Relaxed structures: F-43m TiNiSn(100) on Fd-3m Si(100)

4 cells of TiNiSn(100) on 5 of Si(100), with [011] along [01-3]; the film is strained by +3.0% and +3.0% in the plane and −1.6% along its normal. The learned potential PET-MAD placed the film on the substrate, for up to three pairs of terminations. DFT then relaxed up to 6 Å on each side of the interface, with the rest of the substrate held and the rest of the film rigid, and the same atoms of each slab alone.

The interface (10 H, 32 Ni, 85 Si, 32 Sn and 32 Ti atoms), relaxed in r2SCAN+rVV10:
191
Lattice="3.8403 7.6806 0 -7.6806 3.8403 0 0 0 60.48" pbc="T T F"
H -1.918 1.659 6.952
H -5.758 5.5 6.952
H -1.918 5.5 6.952
H 1.923 5.5 6.952
H -1.918 9.34 6.952
H -5.766 3.691 8.102
H -1.926 3.691 8.102
H -5.766 7.531 8.102
H -1.926 7.531 8.102
H 1.915 7.531 8.102
Si -1.92 2.223 8.326
Si -5.761 6.063 8.326
Si -1.92 6.063 8.326
Si 1.92 6.063 8.326
Si -1.92 9.904 8.326
Si -0.001 1.895 9.617
Si -3.842 5.736 9.617
Si -0.001 5.736 9.617
Si -3.842 9.576 9.617
Si -0.001 9.576 9.617
Si -3.84 3.818 10.974
Si 0 3.818 10.974
Si -3.84 7.658 10.974
Si 0 7.658 10.974
Si -3.84 11.498 10.974
Si -5.761 3.842 12.33
Si -1.921 3.842 12.33
Si 1.92 3.842 12.33
Si -1.921 7.683 12.33
Si 1.92 7.683 12.33
Si -1.92 1.92 13.684
Si -5.76 5.76 13.684
Si -1.92 5.76 13.684
Si 1.92 5.76 13.684
Si -1.92 9.601 13.684
Si -3.84 1.92 15.042
Si 0 1.92 15.042
Si -3.84 5.76 15.042
Si 0 5.76 15.042
Si -3.84 9.601 15.042
Si 0 0 16.4
Si -3.84 3.84 16.4
Si 0 3.84 16.4
Si -3.84 7.681 16.4
Si 0 7.681 16.4
Si -5.76 3.84 17.757
Si -1.92 3.84 17.757
Si 1.92 3.84 17.757
Si -1.92 7.681 17.757
Si 1.92 7.681 17.757
Si -1.92 1.92 19.115
Si -5.76 5.76 19.115
Si -1.92 5.76 19.115
Si 1.92 5.76 19.115
Si -1.92 9.601 19.115
Si -3.84 1.92 20.473
Si 0 1.92 20.473
Si -3.84 5.76 20.473
Si 0 5.76 20.473
Si -3.84 9.601 20.473
Si 0 0 21.831
Si -3.84 3.84 21.831
Si 0 3.84 21.831
Si -3.84 7.681 21.831
Si 0 7.681 21.831
Si -5.76 3.84 23.188
Si -1.92 3.84 23.188
Si 1.92 3.84 23.188
Si -1.92 7.681 23.188
Si 1.92 7.681 23.188
Si -1.92 1.92 24.546
Si -5.76 5.76 24.546
Si -1.92 5.76 24.546
Si 1.92 5.76 24.546
Si -1.92 9.601 24.546
Si 0.002 5.706 25.905
Si -3.832 5.798 25.867
Si 0.008 9.549 25.901
Si -3.846 9.671 25.884
Si -0.022 1.902 25.955
Si -3.787 3.85 27.15
Si -3.867 7.755 27.179
Si 0.01 3.819 27.328
Si -0.008 7.598 27.274
Si 3.807 7.672 27.371
Si -5.661 3.881 28.541
Si -1.98 7.754 28.539
Si -5.703 7.718 28.634
Si -1.954 3.895 28.667
Si 1.848 7.544 28.758
Si -2.689 1.89 29.808
Si -5.134 5.773 29.816
Si -1.23 9.684 29.765
Si -2.69 5.835 29.879
Si 1.458 5.626 30.121
Ni -0.821 2.697 30.829
Ni -2.381 7.99 30.805
Sn -4.364 9.169 32.033
Sn -6.485 5.501 32.085
Ti 2.174 8.379 32.12
Sn -2.715 3.599 32.241
Ti 0.347 4.551 32.197
Ti -3.563 6.29 32.192
Sn -0.491 7.259 32.232
Ti -1.556 10.027 32.269
Ni -3.501 11.173 33.502
Ni -5.452 7.363 33.61
Ni -1.585 5.412 33.707
Ni 0.35 9.253 33.685
Ti -6.37 5.431 35.028
Sn 2.292 8.289 35.048
Ti -4.48 9.267 35.013
Ti -2.534 3.498 35.102
Sn 0.341 4.457 35.084
Sn -3.521 6.396 35.078
Ti -0.633 7.331 35.105
Sn -1.606 10.234 35.089
Ni -0.624 2.543 36.511
Ni -4.464 4.464 36.511
Ni 1.297 6.384 36.511
Ni -2.544 8.304 36.511
Sn -2.544 3.503 37.962
Ti 0.336 4.464 37.962
Sn -6.384 5.424 37.962
Ti -3.504 6.384 37.962
Sn -0.624 7.344 37.962
Ti 2.257 8.304 37.962
Sn -4.464 9.264 37.962
Ti -1.584 10.224 37.962
Ni -1.584 5.424 39.412
Ni -5.424 7.344 39.412
Ni 0.336 9.264 39.412
Ni -3.504 11.184 39.412
Ti -2.544 3.503 40.862
Sn 0.336 4.464 40.862
Ti -6.384 5.424 40.862
Sn -3.504 6.384 40.862
Ti -0.624 7.344 40.862
Sn 2.257 8.304 40.862
Ti -4.464 9.264 40.862
Sn -1.584 10.224 40.862
Ni -0.624 2.543 42.313
Ni -4.464 4.464 42.313
Ni 1.297 6.384 42.313
Ni -2.544 8.304 42.313
Sn -2.544 3.503 43.763
Ti 0.336 4.464 43.763
Sn -6.384 5.424 43.763
Ti -3.504 6.384 43.763
Sn -0.624 7.344 43.763
Ti 2.257 8.304 43.763
Sn -4.464 9.264 43.763
Ti -1.584 10.224 43.763
Ni -1.584 5.424 45.213
Ni -5.424 7.344 45.213
Ni 0.336 9.264 45.213
Ni -3.504 11.184 45.213
Ti -2.544 3.503 46.664
Sn 0.336 4.464 46.664
Ti -6.384 5.424 46.664
Sn -3.504 6.384 46.664
Ti -0.624 7.344 46.664
Sn 2.257 8.304 46.664
Ti -4.464 9.264 46.664
Sn -1.584 10.224 46.664
Ni -0.624 2.543 48.114
Ni -4.464 4.464 48.114
Ni 1.297 6.384 48.114
Ni -2.544 8.304 48.114
Sn -2.546 3.504 49.532
Sn -6.383 5.423 49.531
Sn -0.622 7.343 49.531
Sn -4.466 9.265 49.532
Ti 0.335 4.463 49.585
Ti -3.503 6.385 49.586
Ti 2.257 8.305 49.586
Ti -1.585 10.224 49.585
Ni -1.586 5.425 51.01
Ni -5.427 7.346 51.011
Ni 0.333 9.266 51.011
Ni -3.506 11.186 51.01
Ti -2.645 3.554 52.339
Ti -6.289 5.378 52.337
Ti -0.529 7.298 52.337
Ti -4.566 9.314 52.339
Sn -1.515 0.768 52.573
Sn 0.262 4.327 52.573
Sn -3.435 6.528 52.573
Sn -1.658 10.087 52.573
Ni -4.465 4.466 53.579
Ni 1.295 6.386 53.579

The strained slab of F-43m TiNiSn(100) alone (32 Ni, 32 Sn and 32 Ti atoms), relaxed in r2SCAN+rVV10:
96
Lattice="3.8403 7.6806 0 -7.6806 3.8403 0 0 0 35.84" pbc="T T F"
Ni -0.627 2.528 6.657
Ni -2.548 8.288 6.657
Sn -2.694 3.563 7.679
Sn -6.239 5.335 7.678
Sn -0.478 7.256 7.678
Sn -4.615 9.323 7.679
Ti 0.284 4.35 7.875
Ti -3.457 6.468 7.875
Ti 2.304 8.388 7.875
Ti -1.636 10.111 7.875
Ni -1.586 5.409 9.253
Ni -5.427 7.329 9.254
Ni 0.334 9.249 9.254
Ni -3.506 11.169 9.253
Ti -2.535 3.48 10.651
Sn 0.336 4.453 10.702
Ti -6.399 5.413 10.651
Sn -3.51 6.361 10.701
Ti -0.639 7.333 10.651
Sn 2.25 8.281 10.701
Ti -4.455 9.241 10.651
Sn -1.584 10.213 10.702
Ni -0.627 2.526 12.118
Ni -4.467 4.446 12.118
Ni 1.293 6.366 12.118
Ni -2.547 8.286 12.118
Sn -2.547 3.486 13.569
Ti 0.333 4.446 13.569
Sn -6.387 5.406 13.569
Ti -3.507 6.366 13.569
Sn -0.627 7.326 13.569
Ti 2.253 8.286 13.569
Sn -4.467 9.246 13.569
Ti -1.587 10.207 13.569
Ni -1.587 5.406 15.019
Ni -5.427 7.326 15.019
Ni 0.333 9.246 15.019
Ni -3.507 11.167 15.019
Ti -2.547 3.486 16.47
Sn 0.333 4.446 16.47
Ti -6.387 5.406 16.47
Sn -3.507 6.366 16.47
Ti -0.627 7.326 16.47
Sn 2.253 8.286 16.47
Ti -4.467 9.246 16.47
Sn -1.587 10.207 16.47
Ni -0.627 2.526 17.92
Ni -4.467 4.446 17.92
Ni 1.293 6.366 17.92
Ni -2.547 8.286 17.92
Sn -2.547 3.486 19.37
Ti 0.333 4.446 19.37
Sn -6.387 5.406 19.37
Ti -3.507 6.366 19.37
Sn -0.627 7.326 19.37
Ti 2.253 8.286 19.37
Sn -4.467 9.246 19.37
Ti -1.587 10.207 19.37
Ni -1.587 5.406 20.821
Ni -5.427 7.326 20.821
Ni 0.333 9.246 20.821
Ni -3.507 11.167 20.821
Ti -2.547 3.486 22.271
Sn 0.333 4.446 22.271
Ti -6.387 5.406 22.271
Sn -3.507 6.366 22.271
Ti -0.627 7.326 22.271
Sn 2.253 8.286 22.271
Ti -4.467 9.246 22.271
Sn -1.587 10.207 22.271
Ni -0.627 2.526 23.721
Ni -4.467 4.446 23.721
Ni 1.293 6.366 23.721
Ni -2.547 8.286 23.721
Sn -2.549 3.487 25.139
Sn -6.386 5.406 25.139
Sn -0.626 7.326 25.139
Sn -4.469 9.247 25.139
Ti 0.332 4.446 25.193
Ti -3.507 6.367 25.193
Ti 2.254 8.287 25.193
Ti -1.588 10.206 25.193
Ni -1.589 5.408 26.617
Ni -5.43 7.328 26.618
Ni 0.33 9.248 26.618
Ni -3.509 11.168 26.617
Ti -2.648 3.536 27.946
Ti -6.292 5.361 27.944
Ti -0.532 7.281 27.944
Ti -4.569 9.297 27.946
Sn 0.259 4.309 28.181
Sn -3.439 6.511 28.181
Sn 2.322 8.431 28.181
Sn -1.661 10.069 28.181
Ni -4.469 4.448 29.186
Ni 1.292 6.368 29.186
